Relaxed surfaces of ScS (P63/mmc)

Miller indices refer to the conventional cell with roughly a = 3.6 Å, c = 6.4 Å. A slab's termination, or an adsorbate's site, needn't be the most stable one. Unless it was free, the lattice is the bulk crystal's, which may come from another functional.

A (10-10) slab (10 S and 10 Sc atoms), relaxed in r2SCAN:
20
Lattice="3.6226 0 0 0 6.3471 0 0 0 29.5408" pbc="T T F"
S 0 4.76 7.503
Sc 1.811 3.257 8.56
Sc 1.811 6.263 8.56
S 0 1.587 9.496
S 1.811 4.76 10.622
Sc 0 0.017 11.616
Sc 0 3.157 11.616
S 1.811 1.587 12.681
S 0 4.76 13.724
Sc 1.811 0 14.77
Sc 1.811 3.174 14.77
S 0 1.587 15.817
S 1.811 4.76 16.86
Sc 0 3.19 17.924
Sc 0 6.33 17.924
S 1.811 1.587 18.919
S 0 4.76 20.045
Sc 1.811 0.084 20.981
Sc 1.811 3.09 20.981
S 0 1.587 22.038

A (10-11) slab (24 S and 24 Sc atoms), relaxed in r2SCAN:
48
Lattice="3.6226 0 0 0 14.1602 0 0 0 31.7749" pbc="T T F"
Sc 0 14.064 7.607
S 1.811 4.673 8.619
S 0 11.764 8.592
Sc 0 2.898 8.918
Sc 1.811 9.885 9.008
S 1.811 0.98 9.106
S 0 8.137 9.083
Sc 0 5.731 10.123
Sc 1.811 12.783 10.229
S 0 3.367 11.442
S 1.811 10.433 11.466
Sc 1.811 1.468 11.655
Sc 0 8.528 11.661
S 1.811 6.633 11.865
S 0 13.729 11.914
Sc 1.811 4.298 13.091
Sc 0 11.386 13.084
S 0 9.028 14.249
S 1.811 1.948 14.251
Sc 0 0.06 14.486
Sc 1.811 7.144 14.46
S 0 5.264 14.72
S 1.811 12.337 14.717
Sc 0 2.916 15.884
Sc 1.811 9.984 15.891
S 0 0.563 17.058
S 1.811 7.635 17.055
Sc 0 5.755 17.315
Sc 1.811 12.839 17.289
S 1.811 3.872 17.526
S 0 10.951 17.524
Sc 1.811 1.513 18.691
Sc 0 8.601 18.684
S 0 6.267 19.91
S 1.811 13.33 19.861
Sc 1.811 4.372 20.114
Sc 0 11.431 20.12
S 0 2.466 20.309
S 1.811 9.532 20.333
Sc 0 0.117 21.546
Sc 1.811 7.168 21.652
S 1.811 4.763 22.692
S 0 11.919 22.669
Sc 0 3.014 22.767
Sc 1.811 10.001 22.857
S 1.811 1.135 23.183
S 0 8.226 23.156
Sc 1.811 12.995 24.168

A (20-21) slab (28 S and 28 Sc atoms), relaxed in r2SCAN:
56
Lattice="3.6226 0 0 0 26.1522 0 0 0 25.5598" pbc="T T F"
S 1.811 4.867 7.616
Sc 0 26.11 7.604
S 0 17.91 7.66
Sc 0 3.141 8.256
Sc 1.811 16.172 8.384
S 1.811 1.326 8.846
S 0 14.471 8.839
Sc 0 6.063 8.992
Sc 1.811 19.125 9.011
S 1.811 10.965 9.109
S 0 24.075 9.065
Sc 0 9.304 9.799
Sc 1.811 22.356 9.841
S 1.811 7.449 10.324
Sc 0 12.338 10.336
S 0 20.541 10.333
Sc 1.811 25.423 10.444
S 0 4.119 10.648
S 1.811 17.203 10.7
Sc 1.811 2.327 11.239
Sc 0 15.395 11.293
S 1.811 13.581 11.847
S 0 0.534 11.89
Sc 1.811 5.42 12.014
Sc 0 18.516 12.021
S 0 10.287 12.134
S 1.811 23.364 12.153
Sc 1.811 8.487 12.772
Sc 0 21.569 12.788
S 0 6.692 13.407
S 1.811 19.769 13.426
Sc 1.811 11.54 13.539
Sc 0 24.636 13.546
S 1.811 3.37 13.67
S 0 16.475 13.713
Sc 0 1.576 14.321
Sc 1.811 14.66 14.267
S 0 12.853 14.86
S 1.811 25.937 14.912
Sc 0 4.633 15.115
S 1.811 9.515 15.227
Sc 1.811 17.718 15.224
S 0 22.607 15.236
Sc 0 7.7 15.719
Sc 1.811 20.752 15.761
S 1.811 5.981 16.495
Sc 0 10.931 16.549
S 0 19.09 16.45
Sc 1.811 23.993 16.568
S 0 2.578 16.714
S 1.811 15.585 16.72
Sc 0 13.884 17.176
Sc 1.811 0.762 17.304
S 1.811 12.146 17.9
S 0 25.189 17.944
Sc 1.811 3.945 17.955

A (10-12) slab (14 S and 14 Sc atoms), relaxed in r2SCAN:
28
Lattice="3.6226 0 0 0 8.925 0 0 0 29.0304" pbc="T T F"
S 1.811 0.41 7.46
Sc 0 2.15 7.938
Sc 1.811 6.744 7.922
S 1.811 4.121 8.082
S 0 7.125 9.688
Sc 0 4.52 9.991
Sc 1.811 0.064 10.057
S 0 1.928 10.441
S 1.811 4.891 11.895
Sc 1.811 2.308 12.293
Sc 0 6.763 12.278
S 1.811 8.627 12.667
S 0 2.705 14.146
Sc 0 0.102 14.515
Sc 1.811 4.565 14.515
S 0 6.425 14.884
S 1.811 0.503 16.363
Sc 1.811 6.822 16.738
Sc 0 2.366 16.753
S 1.811 4.239 17.135
S 0 7.202 18.589
Sc 1.811 0.141 18.974
Sc 0 4.61 19.04
S 0 2.005 19.342
S 1.811 5.009 20.948
Sc 1.811 2.386 21.109
Sc 0 6.98 21.092
S 1.811 8.72 21.57
